Relaxed structures from a DFT study of N on O's site in amorphous In-Zn oxide (In:Zn = 2:1)

They can include metastable forms and reference structures, such as a clean host or a free molecule. Learned potentials proposed many of the starting structures, and made any amorphous part.

A periodic cell (In48NO95Zn24, charge -1), relaxed in HSE06:
168
Lattice="13.0018 0 0 0 13.0018 0 0 0 13.0018" pbc="T T T"
O 4.371 11.335 0.035
O 3.921 3.999 0.099
O 6.771 5.293 0.06
O 6.794 12.94 0.052
In 8.781 4.804 0.247
O 4.601 7.457 0.293
Zn 2.632 2.731 0.709
Zn 12.599 3.898 0.69
O 7.662 2.928 0.949
O 2.199 6.201 1.022
In 5.629 3.451 1.211
Zn 5.984 6.497 1.325
Zn 0.297 6.705 1.265
O 9.73 12.157 1.32
O 4.338 1.661 1.377
In 2.898 8.256 1.421
O 11.059 3.086 1.64
Zn 10.052 10.245 1.677
O 12.105 10.549 1.677
O 0.09 0.752 1.792
In 10.802 1.074 1.772
In 7.736 12.503 1.899
O 4.729 9.532 1.954
Zn 4.528 11.428 2.144
O 12.824 5.134 2.167
O 9.359 5.156 2.205
O 4.946 5.076 2.493
O 7.077 7.528 2.501
O 0.947 8.137 2.509
O 8.766 1.193 2.727
O 2.239 3.096 2.667
In 2.852 5.22 2.73
O 10.323 8.6 2.662
O 2.966 12.356 2.667
Zn 12.625 12.164 2.861
In 8.4 3.303 3.019
O 5.984 12.447 3.033
Zn 0.54 2.022 3.243
O 3.506 7.354 3.182
In 12.275 9.118 3.212
In 3.328 1.332 3.276
O 6.351 3.05 3.329
In 11.203 4.516 3.266
In 8.956 6.993 3.372
In 5.397 8.272 3.579
O 8.486 11.281 3.642
O 11.312 0.41 3.752
Zn 6.082 1.345 4.105
O 0.293 10.854 4.071
In 9.371 0.011 4.412
In 5.894 4.886 4.437
O 7.939 5.063 4.398
O 1.554 0.806 4.499
O 9.911 3.205 4.495
O 12.668 3.274 4.497
In 1.914 7.866 4.494
In 2.259 11.683 4.487
O 2.896 9.727 4.572
O 2.198 5.678 4.683
O 10.592 6.006 4.67
O 4.404 1.625 4.978
O 8.783 8.233 5.046
In 6.53 11.524 4.959
O 12.83 8.329 5.1
O 7.369 0.54 5.248
N 5.587 6.879 5.174
O 5.884 9.55 5.215
Zn 9.27 10.048 5.219
In 0.895 4.493 5.662
O 4.422 11.863 5.68
In 11.323 2.276 5.802
O 10.957 10.885 5.927
In 9.261 4.705 5.983
Zn 11.434 7.176 5.971
In 12.955 10.29 6.108
O 9.884 0.852 6.238
In 7.173 7.783 6.219
In 4.054 9.852 6.286
O 8.059 11.116 6.332
O 5.12 4.407 6.362
O 2.781 7.954 6.523
O 1.446 11.741 6.492
Zn 4.453 0.577 6.614
In 1.384 0.85 6.596
In 4.134 6.31 6.558
O 1.673 2.957 6.693
O 0.027 5.985 6.822
O 10.946 3.944 7.035
In 7.94 1.043 7.191
O 8.059 5.993 7.178
O 12.371 0.996 7.256
In 10.852 12.35 7.388
O 8.089 3.146 7.479
O 10.627 7.594 7.657
O 0.275 9.18 7.807
O 6 0.433 7.898
In 6.471 4.628 7.928
In 1.252 7.358 7.871
O 2.998 1.037 7.994
O 2.728 5.494 8.016
O 7.719 8.712 8.039
Zn 8.03 10.774 8.174
In 2.89 3.344 8.302
O 4.643 10.144 8.255
O 5.253 6.949 8.374
O 9.013 12.58 8.385
In 12.013 5.085 8.47
O 4.961 3.414 8.932
In 8.915 6.986 8.898
O 11.54 11.135 8.931
In 11.616 8.855 9.034
Zn 5.423 11.805 9.004
Zn 12.501 1.919 9.076
O 0.317 3.663 9.23
In 6.123 8.744 9.419
In 9.031 3.564 9.525
O 2.395 8.077 9.529
In 5.788 1.674 9.617
O 10.255 5.318 9.582
O 12.733 6.822 9.634
O 7.519 4.991 9.682
In 3.671 6.421 9.68
Zn 3.297 9.792 9.656
O 10.661 2.106 9.76
O 6.95 10.854 9.807
Zn 9.459 0.587 9.915
O 7.81 1.811 9.967
In 2.617 0.628 10.091
In 0.195 11.457 10.077
O 0.481 0.576 10.175
O 2.301 11.352 10.2
O 2.735 2.789 10.346
O 10.165 8.095 10.332
O 4.677 0.047 10.379
O 7.463 7.613 10.627
O 12.896 9.442 10.717
O 4.685 9.103 10.88
Zn 1.058 4.027 11.037
O 4.81 5.496 11.032
Zn 4.347 3.602 11.184
O 2.08 5.811 11.156
Zn 6.682 5.893 11.192
In 1.088 7.673 11.161
In 11.192 6.32 11.31
O 8.882 12.852 11.547
Zn 7.458 11.514 11.603
Zn 11.031 2.716 11.666
O 5.684 2.19 11.773
O 9.182 3.36 11.78
O 12.031 4.442 11.864
In 8.882 8.532 11.956
In 7.788 1.739 12.18
O 2.56 0.368 12.298
In 2.406 11.198 12.349
O 0.279 11.651 12.274
Zn 10.358 12.085 12.476
O 11.299 0.941 12.593
Zn 3.534 5.862 12.602
O 9.555 6.623 12.571
O 12.548 7.497 12.649
O 10.325 10.055 12.588
In 4.739 0.431 12.658
In 0.417 0.756 12.662
O 7.398 9.866 12.685
O 0.961 2.807 12.751
O 1.884 9.21 12.806
In 5.383 9.368 12.83
In 12.435 9.686 12.794
